Relaxed surfaces of LuYO3 (P63/mmc)

Miller indices refer to the conventional cell with roughly a = 3.7 Å, c = 12.8 Å. A slab's termination, or an adsorbate's site, needn't be the most stable one. Unless it was free, the lattice is the bulk crystal's, which may come from another functional.

A (10-10) slab (8 Lu, 24 O and 8 Y atoms), relaxed in r2SCAN+rVV10:
40
Lattice="3.6402 0 0 0 12.6401 0 0 0 26.8592" pbc="T T F"
O 0.007 7.557 7.663
O 0.007 11.758 7.909
Lu 0.007 9.661 7.951
O 1.827 2.587 8.555
Y 1.827 6.732 8.766
Y 1.827 0.253 8.898
O 1.827 9.271 8.947
Lu 0.007 3.177 9.422
O 0.007 5.402 9.506
O 0.007 1.054 10.049
O 1.827 11.552 10.726
O 1.827 7.25 10.932
Lu 1.827 9.42 11.077
O 0.007 3.547 11.625
Y 0.007 6.016 11.871
Y 0.007 12.386 11.867
O 0.007 9.775 12.068
Lu 1.827 3.085 12.615
O 1.827 0.934 12.743
O 1.827 5.25 13.042
O 0.007 7.378 13.785
O 0.007 11.695 14.084
Lu 0.007 9.544 14.212
O 1.827 2.854 14.759
Y 1.827 0.243 14.96
Y 1.827 6.612 14.956
O 1.827 9.082 15.202
Lu 0.007 3.209 15.75
O 0.007 5.379 15.895
O 0.007 1.077 16.101
O 1.827 11.575 16.778
O 1.827 7.227 17.321
Lu 1.827 9.452 17.405
O 0.007 3.357 17.88
Y 0.007 12.376 17.929
Y 0.007 5.896 18.061
O 0.007 10.042 18.272
O 1.827 0.87 18.918
Lu 1.827 2.967 18.876
O 1.827 5.071 19.164

A (10-11) slab (16 Lu, 48 O and 16 Y atoms), relaxed in r2SCAN+rVV10 with the first 30 atoms held:
80
Lattice="7.2804 0 0 1.8201 13.0273 0 0 0 27.5353" pbc="T T F"
Lu 3.64 8.69 11.983
Lu 7.28 8.69 11.983
O 1.82 12.968 11.967
O 5.46 12.968 11.967
Y 1.82 5.369 12.238
Y 5.46 5.369 12.238
Lu 3.64 2.049 12.493
Lu 7.28 2.049 12.493
O 3.64 10.798 12.509
O 7.28 10.798 12.509
O 3.64 4.157 13.019
O 7.28 4.157 13.019
O 1.82 8.435 13.003
O 5.46 8.435 13.003
Y 1.82 11.501 13.768
Y 5.46 11.501 13.768
O 3.64 1.54 14.532
O 7.28 1.54 14.532
O 1.82 5.819 14.516
O 5.46 5.819 14.516
Lu 1.82 7.927 15.042
Lu 5.46 7.927 15.042
O 3.64 12.205 15.026
O 7.28 12.205 15.026
Y 3.64 4.606 15.297
Y 7.28 4.606 15.297
Lu 1.82 1.286 15.552
Lu 5.46 1.286 15.552
O 1.82 10.035 15.568
O 5.46 10.035 15.568
Y 7.289 0.512 8.097
O 7.298 2.74 8.267
O 1.912 7.331 8.349
O 5.362 7.314 8.417
O 3.644 3.699 8.582
Lu 1.821 9.334 8.897
Lu 5.419 9.341 8.956
O 5.517 0.789 9.11
O 1.783 11.491 9.07
O 1.75 0.755 9.183
Y 3.641 5.937 9.182
Lu 1.842 2.946 9.375
Lu 5.456 2.954 9.353
Y 7.282 6.393 9.362
O 5.551 11.303 9.635
O 7.293 8.886 9.858
O 1.643 5.018 9.984
O 5.646 5.007 9.999
O 3.582 9.311 9.968
Y 3.731 12.161 10.664
Y 7.219 12.332 10.715
O 3.641 6.582 11.37
O 5.451 2.404 11.469
O 1.83 2.484 11.5
O 7.281 6.621 11.554
O 5.459 3.355 15.981
O 3.631 7.492 16.036
O 7.29 7.572 16.067
O 1.819 3.394 16.165
Y 7.342 10.671 16.82
Y 3.549 10.842 16.871
O 7.095 4.969 17.537
O 1.878 0.665 17.567
O 3.817 4.957 17.551
O 5.447 1.089 17.677
O 1.729 11.7 17.9
Y 5.459 3.583 18.173
Lu 3.618 7.029 18.161
Lu 7.285 7.021 18.183
Y 1.819 4.039 18.353
O 3.711 9.221 18.352
O 7.223 9.187 18.425
O 5.497 11.512 18.466
Lu 3.639 0.642 18.639
Lu 7.322 0.634 18.579
O 1.817 6.276 18.953
O 7.378 2.662 19.118
O 3.548 2.645 19.186
O 5.442 7.235 19.268
Y 5.451 9.464 19.439

A (10-12) slab (8 Lu, 24 O and 8 Y atoms), relaxed in r2SCAN+rVV10 with the first 16 atoms held:
40
Lattice="3.6402 0 0 0 14.1253 0 0 0 26.5841" pbc="T T F"
Lu 0 0.952 11.411
O 0 5.601 11.382
Y 1.82 4.248 11.882
Y 0 11.311 11.882
O 0 2.896 12.381
Lu 0 7.545 12.352
O 0 0.013 13.292
O 1.82 7.076 13.292
O 0 9.489 13.322
O 1.82 11.725 13.263
O 1.82 4.194 14.203
Lu 1.82 13.67 14.232
Y 0 2.841 14.703
Y 1.82 9.904 14.703
O 1.82 1.489 15.202
Lu 1.82 6.138 15.173
O 0 1.841 8.006
O 1.82 7.1 8.476
O 0 10.748 8.545
Lu 1.82 2.487 8.681
Y 0 6.033 9.233
Lu 1.82 9.053 9.249
Y 1.82 12.16 9.156
O 1.82 4.456 9.476
O 0 8.263 10.315
O 0 13.033 10.322
O 1.82 1.55 10.579
O 1.82 10.724 10.711
O 0 10.491 15.873
O 0 5.539 16.005
O 1.82 8.182 16.262
O 1.82 12.952 16.269
O 0 2.633 17.108
Lu 0 12.161 17.335
Y 1.82 1.056 17.351
Y 0 9.055 17.428
Lu 0 4.602 17.903
O 1.82 10.467 18.04
O 0 14.115 18.108
O 1.82 5.248 18.578

A (21-30) slab (18 Lu, 54 O and 18 Y atoms), relaxed in r2SCAN+rVV10 with the first 30 atoms held:
90
Lattice="9.6311 0 0 0 12.6401 0 0 0 25.6267" pbc="T T F"
O 0 7.307 11.225
Lu 0 9.48 11.225
O 0 11.653 11.225
Y 2.064 0 11.622
O 2.064 3.16 11.622
Y 2.064 6.32 11.622
O 2.064 9.48 11.622
O 4.128 0.987 12.019
Lu 4.128 3.16 12.019
O 4.128 5.333 12.019
O 6.191 7.307 12.416
Lu 6.191 9.48 12.416
O 6.191 11.653 12.416
Y 8.255 0 12.813
O 8.255 3.16 12.813
Y 8.255 6.32 12.813
O 8.255 9.48 12.813
O 0.688 0.987 13.211
Lu 0.688 3.16 13.211
O 0.688 5.333 13.211
O 2.752 7.307 13.608
Lu 2.752 9.48 13.608
O 2.752 11.653 13.608
Y 4.816 0 14.005
O 4.816 3.16 14.005
Y 4.816 6.32 14.005
O 4.816 9.48 14.005
O 6.879 0.987 14.402
Lu 6.879 3.16 14.402
O 6.879 5.333 14.402
Lu 0.855 9.48 7.649
O 0.75 7.316 7.718
O 0.75 11.644 7.718
O 2.663 3.16 8.049
O 2.825 9.48 8.068
Y 2.683 0.043 8.31
Y 2.683 6.277 8.31
Lu 4.662 3.16 8.37
O 4.647 1.007 8.462
O 4.647 5.313 8.462
Lu 6.928 9.48 8.83
O 6.989 7.368 8.926
O 6.989 11.592 8.926
O 8.87 3.16 9.163
O 9.017 9.48 9.203
Y 8.946 6.44 9.325
Y 8.946 12.52 9.325
Lu 1.267 3.16 9.574
O 1.351 0.968 9.695
O 1.351 5.352 9.695
Lu 3.479 9.48 10.02
O 3.42 7.304 10.053
O 3.42 11.657 10.053
O 5.447 3.16 10.341
Y 5.547 0.051 10.354
Y 5.547 6.269 10.354
O 5.565 9.48 10.383
Lu 7.56 3.16 10.735
O 7.58 0.976 10.828
O 7.58 5.344 10.828
O 8.93 7.296 14.799
O 8.93 11.664 14.799
Lu 8.95 9.48 14.891
O 1.314 3.16 15.244
Y 1.333 6.371 15.273
O 1.432 9.48 15.285
Y 1.333 12.589 15.273
O 3.459 0.984 15.573
Lu 3.401 3.16 15.606
O 3.459 5.336 15.573
O 5.528 7.288 15.931
O 5.528 11.672 15.931
Lu 5.612 9.48 16.053
Y 7.565 0.12 16.301
Y 7.565 6.2 16.301
O 7.494 3.16 16.424
O 7.64 9.48 16.464
O 9.521 1.048 16.701
O 9.521 5.272 16.701
Lu 9.583 3.16 16.797
O 2.232 7.327 17.165
O 2.232 11.633 17.165
Y 4.196 6.363 17.316
Lu 2.217 9.48 17.256
Y 4.196 12.597 17.316
O 4.055 3.16 17.559
O 4.216 9.48 17.578
O 6.13 0.996 17.909
O 6.13 5.324 17.909
Lu 6.025 3.16 17.978

A (10-12) slab (12 Lu, 36 O and 12 Y atoms), relaxed in r2SCAN+rVV10 with the first 24 atoms held:
60
Lattice="3.6402 0 0 0 14.1253 0 0 0 32.2262" pbc="T T F"
O 0 0.013 13.292
O 1.82 7.076 13.292
O 0 9.489 13.322
O 1.82 11.725 13.263
O 1.82 4.194 14.203
Lu 1.82 13.67 14.232
Y 0 2.841 14.703
Y 1.82 9.904 14.703
O 1.82 1.489 15.202
Lu 1.82 6.138 15.173
O 0 5.669 16.113
O 1.82 8.082 16.143
O 0 10.318 16.084
O 1.82 12.732 16.113
O 0 2.787 17.024
Lu 0 12.263 17.053
Y 1.82 1.434 17.524
Y 0 8.497 17.524
O 0 0.081 18.023
Lu 0 4.731 17.994
O 1.82 4.262 18.934
O 1.82 8.911 18.905
O 0 11.324 18.934
O 0 6.675 18.964
O 0 1.751 8.04
O 1.82 7.048 8.5
Lu 1.82 2.463 8.643
O 0 10.68 8.568
Y 1.82 12.076 9.21
Y 0 5.993 9.284
Lu 1.82 9.008 9.252
O 1.82 4.412 9.469
O 0 8.206 10.295
O 0 12.99 10.342
O 1.82 1.601 10.57
O 1.82 10.654 10.768
Lu 0 0.906 11.323
O 0 5.539 11.454
Y 1.82 4.107 11.859
Y 0 11.284 12.002
Lu 0 7.547 12.318
O 0 2.821 12.402
O 1.82 1.454 19.824
Lu 1.82 10.853 19.908
Y 1.82 7.116 20.224
Y 0 0.169 20.367
O 1.82 12.861 20.772
Lu 1.82 3.369 20.903
O 0 7.746 21.458
O 0 2.674 21.656
O 1.82 5.411 21.884
O 1.82 10.195 21.931
O 0 13.988 22.757
Y 1.82 12.407 22.943
Y 0 6.325 23.016
Lu 0 9.393 22.975
Lu 0 1.812 23.583
O 1.82 7.72 23.658
O 0 11.352 23.726
O 1.82 2.524 24.187

A (21-30) slab (28 Lu, 84 O and 28 Y atoms), relaxed in r2SCAN+rVV10 with the first 54 atoms held:
140
Lattice="9.6311 0 0 0 12.6401 0 0 0 31.5844" pbc="T T F"
Y 8.255 0 12.813
O 8.255 3.16 12.813
Y 8.255 6.32 12.813
O 8.255 9.48 12.813
O 0.688 0.987 13.211
Lu 0.688 3.16 13.211
O 0.688 5.333 13.211
O 2.752 7.307 13.608
Lu 2.752 9.48 13.608
O 2.752 11.653 13.608
Y 4.816 0 14.005
O 4.816 3.16 14.005
Y 4.816 6.32 14.005
O 4.816 9.48 14.005
O 6.879 0.987 14.402
Lu 6.879 3.16 14.402
O 6.879 5.333 14.402
O 8.943 7.307 14.799
Lu 8.943 9.48 14.799
O 8.943 11.653 14.799
Y 1.376 0 15.196
O 1.376 3.16 15.196
Y 1.376 6.32 15.196
O 1.376 9.48 15.196
O 3.44 0.987 15.594
Lu 3.44 3.16 15.594
O 3.44 5.333 15.594
O 5.503 7.307 15.991
Lu 5.503 9.48 15.991
O 5.503 11.653 15.991
Y 7.567 0 16.388
O 7.567 3.16 16.388
Y 7.567 6.32 16.388
O 7.567 9.48 16.388
O 0 0.987 16.785
Lu 0 3.16 16.785
O 0 5.333 16.785
O 2.064 7.307 17.182
Lu 2.064 9.48 17.182
O 2.064 11.653 17.182
Y 4.128 0 17.579
O 4.128 3.16 17.579
Y 4.128 6.32 17.579
O 4.128 9.48 17.579
O 6.191 0.987 17.977
Lu 6.191 3.16 17.977
O 6.191 5.333 17.977
O 8.255 7.307 18.374
Lu 8.255 9.48 18.374
O 8.255 11.653 18.374
Y 0.688 0 18.771
O 0.688 3.16 18.771
Y 0.688 6.32 18.771
O 0.688 9.48 18.771
O 0.774 7.319 7.741
Lu 0.883 9.48 7.662
O 0.774 11.641 7.741
O 2.677 3.16 8.041
O 2.853 9.48 8.077
Lu 4.676 3.16 8.35
Y 2.698 0.032 8.355
Y 2.698 6.288 8.355
O 4.661 1.007 8.469
O 4.661 5.313 8.469
Lu 6.971 9.48 8.832
O 7.019 7.369 8.929
O 7.019 11.591 8.929
O 8.868 3.16 9.152
O 9.055 9.48 9.23
Y 8.981 6.449 9.351
Y 8.981 12.511 9.351
Lu 1.265 3.16 9.549
O 1.369 0.973 9.729
O 1.369 5.347 9.729
Lu 3.51 9.48 10.025
O 3.444 7.302 10.097
O 3.444 11.658 10.097
Y 5.572 0.043 10.342
O 5.459 3.16 10.324
Y 5.572 6.277 10.342
O 5.599 9.48 10.377
Lu 7.569 3.16 10.734
O 7.6 0.975 10.831
O 7.6 5.345 10.831
O 0.021 7.317 11.25
Lu 0.044 9.48 11.248
O 0.021 11.643 11.25
O 2.049 3.16 11.596
O 2.099 9.48 11.614
Y 2.101 0.055 11.714
Y 2.101 6.265 11.714
O 4.15 0.992 12.026
Lu 4.125 3.16 11.974
O 4.15 5.329 12.026
O 6.197 7.307 12.4
Lu 6.199 9.48 12.406
O 6.197 11.653 12.4
O 2.746 0.987 19.184
Lu 2.744 3.16 19.179
O 2.746 5.333 19.184
O 4.793 7.312 19.558
Lu 4.818 9.48 19.61
O 4.793 11.649 19.558
Y 6.842 6.375 19.87
Y 6.842 12.586 19.87
O 6.844 3.16 19.97
O 6.894 9.48 19.988
O 8.922 0.997 20.334
Lu 8.899 3.16 20.336
O 8.922 5.323 20.334
O 1.343 7.295 20.754
O 1.343 11.665 20.754
Lu 1.375 9.48 20.85
O 3.344 3.16 21.208
Y 3.372 6.363 21.243
Y 3.372 12.597 21.243
O 3.485 9.48 21.261
O 5.5 0.982 21.488
O 5.5 5.338 21.488
Lu 5.433 3.16 21.56
O 7.574 7.293 21.855
O 7.574 11.667 21.855
Lu 7.678 9.48 22.035
Y 9.594 0.129 22.233
Y 9.594 6.191 22.233
O 9.52 3.16 22.355
O 0.075 9.48 22.433
O 1.925 1.049 22.656
O 1.925 5.271 22.656
Lu 1.972 3.16 22.752
O 4.282 7.327 23.115
O 4.282 11.633 23.115
Y 6.245 6.352 23.229
Lu 4.267 9.48 23.235
Y 6.245 12.608 23.229
O 6.091 3.16 23.507
O 6.266 9.48 23.543
O 8.17 0.999 23.844
O 8.17 5.321 23.844
Lu 8.06 3.16 23.922

A (10-10) slab (12 Lu, 36 O and 12 Y atoms), relaxed in r2SCAN+rVV10:
60
Lattice="3.6402 0 0 0 12.6401 0 0 0 33.1642" pbc="T T F"
O 0 7.556 7.694
Lu 0 9.673 7.932
O 0 11.769 7.954
O 1.82 2.583 8.625
Y 1.82 6.724 8.79
O 1.82 9.312 8.933
Y 1.82 0.255 8.962
Lu 0 3.168 9.499
O 0 5.396 9.543
O 0 1.05 10.117
O 1.82 11.585 10.796
O 1.82 7.273 10.933
Lu 1.82 9.447 11.054
O 0 3.526 11.7
Y 0 6.021 11.886
Y 0 12.409 11.948
O 0 9.805 12.045
Lu 1.82 3.094 12.719
O 1.82 0.935 12.859
O 1.82 5.261 13.04
O 0 7.373 13.771
Lu 0 9.523 14.149
O 0 11.685 14.179
O 1.82 2.897 14.873
Y 1.82 6.551 14.966
Y 1.82 0.252 15.076
O 1.82 9.107 15.147
Lu 0 3.252 15.895
O 0 5.411 15.901
O 0 1.091 16.215
O 1.82 11.55 16.949
O 1.82 7.229 17.263
Lu 1.82 9.388 17.269
O 0 3.533 18.018
Y 0 12.388 18.089
Y 0 6.089 18.198
O 0 9.743 18.292
O 1.82 0.955 18.985
Lu 1.82 3.117 19.016
O 1.82 5.267 19.393
O 0 7.379 20.124
O 0 11.705 20.305
Lu 0 9.546 20.445
O 1.82 2.835 21.12
Y 1.82 0.231 21.216
Y 1.82 6.619 21.278
O 1.82 9.114 21.464
Lu 0 3.193 22.111
O 0 5.367 22.231
O 0 1.055 22.368
O 1.82 11.59 23.048
O 1.82 7.244 23.621
Lu 1.82 9.472 23.665
O 0 3.328 24.231
Y 0 12.385 24.203
Y 0 5.916 24.374
O 0 10.057 24.539
O 1.82 0.871 25.21
Lu 1.82 2.967 25.232
O 1.82 5.084 25.471

A (10-15) slab (24 Lu, 72 O and 24 Y atoms), relaxed in r2SCAN+rVV10 with the first 42 atoms held:
120
Lattice="7.2804 0 0 1.8201 20.2047 0 0 0 27.1333" pbc="T T F"
Y 1.82 15.286 11.594
Y 5.46 15.286 11.594
O 1.82 13.029 12.139
O 5.46 13.029 12.139
O 3.64 19.722 12.087
O 7.28 19.722 12.087
Lu 3.64 9.21 12.416
Lu 7.28 9.21 12.416
O 1.82 2.516 12.468
O 5.46 2.516 12.468
Y 3.64 3.954 12.581
Y 7.28 3.954 12.581
O 1.82 5.391 12.693
O 5.46 5.391 12.693
Lu 1.82 18.902 12.745
Lu 5.46 18.902 12.745
O 3.64 15.084 13.022
O 7.28 15.084 13.022
O 1.82 8.39 13.074
O 5.46 8.39 13.074
Y 3.64 12.826 13.567
Y 7.28 12.826 13.567
O 3.64 10.569 14.111
O 7.28 10.569 14.111
O 1.82 17.263 14.06
O 5.46 17.263 14.06
O 3.64 0.057 14.44
O 7.28 0.057 14.44
Lu 1.82 6.751 14.388
Lu 5.46 6.751 14.388
Y 1.82 1.494 14.553
Y 5.46 1.494 14.553
O 3.64 2.932 14.666
O 7.28 2.932 14.666
Lu 3.64 16.443 14.717
Lu 7.28 16.443 14.717
O 3.64 5.931 15.046
O 7.28 5.931 15.046
O 1.82 12.624 14.994
O 5.46 12.624 14.994
Y 1.82 10.367 15.539
Y 5.46 10.367 15.539
O 5.461 15.515 7.715
O 1.796 3.048 7.963
O 5.484 3.046 7.965
Y 0 -0.001 8.152
O 1.82 18.009 8.313
Lu 3.853 14.393 8.472
Lu 7.068 14.392 8.473
O 1.813 7.298 8.635
O 5.469 7.291 8.626
Lu 3.64 3.547 8.734
Lu 7.281 3.61 8.74
Y 3.636 8.678 8.808
Y 7.285 8.682 8.824
O 1.821 13.465 8.805
O 1.827 10.088 8.869
O 5.455 10.051 8.919
O 5.46 13.248 9.158
O 3.603 19.89 9.194
O 7.317 19.889 9.193
Y 3.54 17.808 9.751
Y 7.381 17.807 9.75
O 7.28 1.771 9.884
Lu 1.822 11.71 10.232
O 3.617 15.522 10.156
O 7.304 15.522 10.157
O 3.64 2.105 10.257
O 3.639 4.942 10.373
O 7.281 4.867 10.44
Lu 5.459 11.557 10.409
Y 1.831 6.385 10.596
Y 5.45 6.383 10.586
Lu 1.854 1.208 10.734
Lu 5.427 1.207 10.733
O 3.643 7.783 10.808
O 7.278 7.769 10.816
O 5.461 17.563 10.957
O 3.584 10.884 11.133
O 7.337 10.874 11.12
O 1.82 17.526 11.083
O 3.583 14.779 16.013
O 7.337 14.769 16
O 1.82 8.127 16.05
O 5.46 8.09 16.176
O 3.642 17.884 16.317
O 7.278 17.869 16.325
Lu 3.674 4.241 16.401
Lu 7.247 4.24 16.399
Y 1.809 19.268 16.538
Y 5.471 19.27 16.548
O 1.819 0.582 16.693
Lu 5.462 14.096 16.724
O 5.461 0.507 16.761
O 5.46 3.343 16.876
Lu 1.818 13.943 16.901
O 3.617 10.131 16.977
O 7.303 10.13 16.977
O 1.82 3.678 17.249
Y 3.539 7.846 17.383
Y 7.381 7.845 17.382
O 3.603 5.764 17.94
O 7.318 5.763 17.94
O 5.461 12.405 17.975
O 5.466 15.602 18.214
O 1.82 12.188 18.328
O 1.814 15.565 18.264
Y 3.636 16.971 18.31
Y 7.284 16.975 18.325
Lu 1.82 1.838 18.394
Lu 5.461 1.902 18.4
O 1.827 18.355 18.498
O 5.452 18.362 18.507
Lu 3.852 11.261 18.661
Lu 7.068 11.26 18.661
O 1.82 7.644 18.821
Y 1.82 5.449 18.982
O 3.616 2.402 19.168
O 7.304 2.4 19.17
O 5.459 10.138 19.418

A (1 0 -1 10) slab (18 Lu, 54 O and 18 Y atoms), relaxed in r2SCAN+rVV10 with the first 34 atoms held:
90
Lattice="3.6402 0 0 0 33.9648 0 0 0 25.9816" pbc="T T F"
O 1.82 14.658 11.231
O 1.82 25.955 11.17
O 0 31.641 11.231
O 0 20.344 11.292
Lu 0 13.683 11.622
O 0 2.386 11.683
Y 0 4.704 11.818
Y 1.82 21.686 11.818
O 0 7.022 11.952
Lu 0 29.69 12.013
O 0 23.029 12.343
O 0 11.732 12.404
O 1.82 28.715 12.404
O 1.82 17.418 12.466
Lu 1.82 10.757 12.795
O 1.82 33.425 12.857
Y 1.82 1.778 12.991
Y 0 18.76 12.991
O 1.82 4.096 13.125
Lu 1.82 26.764 13.186
O 1.82 20.103 13.516
O 1.82 8.806 13.577
O 0 14.491 13.639
O 0 25.788 13.577
Lu 0 7.831 13.968
O 0 30.499 14.03
Y 1.82 15.834 14.164
Y 0 32.817 14.164
O 0 1.17 14.298
Lu 0 23.838 14.36
O 0 17.177 14.689
O 0 5.88 14.751
O 1.82 11.565 14.812
O 1.82 22.862 14.751
O 0 22.836 7.284
O 1.82 30.639 7.932
O 1.82 11.083 8.149
Lu 1.82 22.483 8.067
O 0 3.622 8.505
Lu 1.82 4.702 8.547
O 1.82 15.354 8.506
Y 1.82 13.31 8.66
O 1.82 20.408 8.722
Y 0 30.941 8.817
O 0 26.28 9.079
Y 0 10.346 9.184
O 0 7.916 9.272
Lu 0 19.625 9.358
O 0 33.34 9.378
Y 1.82 27.442 9.541
Lu 0 1.527 9.723
O 0 12.704 9.663
O 0 17.638 9.908
O 0 28.978 9.956
O 1.82 23.264 10.053
Lu 1.82 16.55 10.184
O 1.82 5.189 10.427
O 1.82 1.044 10.512
Y 0 24.642 10.576
Y 1.82 7.726 10.665
O 1.82 9.879 10.739
Lu 1.82 32.917 10.778
Lu 1.82 4.604 15.204
O 1.82 27.642 15.242
Y 1.82 29.794 15.317
Y 0 12.879 15.406
O 1.82 2.512 15.47
O 1.82 32.332 15.555
Lu 1.82 20.971 15.798
O 1.82 14.257 15.929
O 0 8.542 16.025
O 0 19.883 16.073
Lu 0 2.029 16.259
O 0 24.816 16.318
Y 1.82 10.079 16.441
O 0 4.181 16.604
Lu 0 17.896 16.624
O 0 29.605 16.71
Y 0 27.175 16.798
O 0 11.24 16.903
Y 0 6.58 17.165
O 1.82 17.113 17.26
Y 1.82 24.211 17.322
Lu 1.82 32.819 17.435
O 1.82 22.166 17.475
O 0 33.899 17.476
O 1.82 26.438 17.833
Lu 1.82 15.038 17.915
O 1.82 6.881 18.049
O 0 14.685 18.697

A (11-26) slab (16 Lu, 48 O and 16 Y atoms), relaxed in r2SCAN+rVV10 with the first 28 atoms held:
80
Lattice="6.305 0 0 0 16.7042 0 0 0 26.3182" pbc="T T F"
O 1.051 4.34 11.739
O 2.102 12.692 11.739
O 2.102 1.655 11.825
O 0 7.174 11.782
Lu 4.203 7.174 11.782
O 1.051 10.008 11.825
O 3.153 15.526 11.782
Lu 5.254 15.526 11.782
Y 0 2.403 12.47
Y 3.153 10.755 12.47
O 4.203 3.15 13.116
O 5.254 11.502 13.116
O 5.254 0.466 13.202
Lu 1.051 5.984 13.159
O 3.153 5.984 13.159
O 4.203 8.818 13.202
O 0 14.336 13.159
Lu 2.102 14.336 13.159
Y 3.153 1.213 13.848
Y 0 9.565 13.848
O 1.051 1.96 14.493
O 0 4.794 14.536
Lu 4.203 4.794 14.536
O 2.102 10.312 14.493
O 3.153 13.146 14.536
Lu 5.254 13.146 14.536
O 1.051 7.628 14.58
O 2.102 15.98 14.58
O 3.09 4.647 6.992
Lu 2.187 2.947 7.677
O 0.109 2.85 8.029
O 4.495 12.272 8.17
Y 0.017 13.62 8.478
Y 2.96 5.985 8.612
O 3.147 1.258 8.748
Lu 4.238 10.188 8.877
Lu 5.242 1.504 9.061
O 0.941 6.546 9.061
O 1.854 14.904 9.052
O 6.101 9.633 9.213
O 1.237 12.162 9.167
O 2.155 4.058 9.369
Y 0.039 4.673 9.775
Y 3.119 13.178 9.795
O 3.202 8.271 9.963
Lu 2.081 0.002 10.203
O 6.235 0.118 10.317
O 4.281 5.501 10.349
Lu 1.008 8.373 10.26
O 5.318 13.87 10.351
O 5.154 2.838 10.57
O 4.143 11.188 10.61
Y 0.049 11.746 11.072
Y 3.139 3.641 11.268
Y 0.014 16.678 15.05
Y 3.104 8.574 15.246
O 4.304 0.777 15.748
O 5.314 9.131 15.708
O 3.222 3.497 16.001
O 4.14 6.449 15.967
O 5.176 14.818 15.969
Lu 1.072 3.613 16.115
Lu 2.144 11.946 16.059
O 6.255 12.048 16.355
Y 0.034 7.142 16.523
Y 3.114 15.646 16.543
O 0.997 16.261 16.949
O 3.356 10.686 17.105
O 1.916 8.158 17.151
Lu 4.215 2.111 17.257
O 1.298 5.415 17.267
O 2.212 13.774 17.257
Lu 5.22 10.131 17.441
O 0.006 2.357 17.57
Y 0.193 14.335 17.707
Y 3.136 6.7 17.84
O 4.962 8.048 18.148
O 3.043 0.765 18.289
Lu 0.966 0.669 18.641
O 0.062 15.672 19.326

A (11-24) slab (14 Lu, 42 O and 14 Y atoms), relaxed in r2SCAN+rVV10 with the first 30 atoms held:
70
Lattice="6.305 0 0 0 14.5868 0 0 0 26.932" pbc="T T F"
O 5.254 3.713 11.396
O 1.051 11.006 11.396
O 0 0.921 11.889
Lu 2.102 0.921 11.889
Y 3.153 4.568 11.889
O 0 8.215 11.889
Lu 4.203 8.215 11.889
Y 3.153 11.862 11.889
O 1.051 5.424 12.382
O 5.254 12.717 12.382
O 2.102 2.804 12.973
O 4.203 10.098 12.973
O 3.153 0.013 13.466
Lu 5.254 0.013 13.466
Y 0 3.66 13.466
Lu 1.051 7.306 13.466
O 3.153 7.306 13.466
Y 0 10.953 13.466
O 4.203 4.515 13.959
O 2.102 11.809 13.959
O 5.254 1.896 14.55
O 1.051 9.189 14.55
Y 3.153 2.751 15.043
O 0 6.398 15.043
Lu 4.203 6.398 15.043
Y 3.153 10.045 15.043
O 0 13.691 15.043
Lu 2.102 13.691 15.043
O 1.051 3.607 15.536
O 5.254 10.9 15.536
O 2.465 0.944 7.696
O 3.84 8.238 7.696
Lu 2.117 2.737 8.63
Lu 4.189 10.03 8.63
O 0.151 3.151 9.029
Y 3.058 6.825 9.024
O 6.154 10.445 9.029
Y 3.247 14.118 9.024
O 0.99 7.143 9.418
O 5.315 14.436 9.418
O 2.401 4.651 9.692
O 3.904 11.945 9.692
O 3.163 1.711 10.24
Lu 5.345 1.859 10.234
O 3.142 9.005 10.24
Lu 0.96 9.152 10.234
Y 0.141 5.266 10.301
Y 6.164 12.559 10.301
O 4.346 6.33 10.777
O 1.959 13.623 10.777
O 1.959 0.99 16.155
O 4.346 8.283 16.155
Y 6.164 2.054 16.631
Y 0.141 9.347 16.631
Lu 0.96 5.461 16.698
O 3.142 5.608 16.692
Lu 5.345 12.754 16.698
O 3.163 12.902 16.692
O 3.904 2.668 17.24
O 2.401 9.961 17.24
O 5.315 0.177 17.514
O 0.99 7.47 17.514
Y 3.247 0.495 17.908
O 6.154 4.168 17.903
Y 3.058 7.788 17.908
O 0.151 11.462 17.903
Lu 4.189 4.583 18.302
Lu 2.117 11.876 18.302
O 3.84 6.375 19.236
O 2.465 13.668 19.236
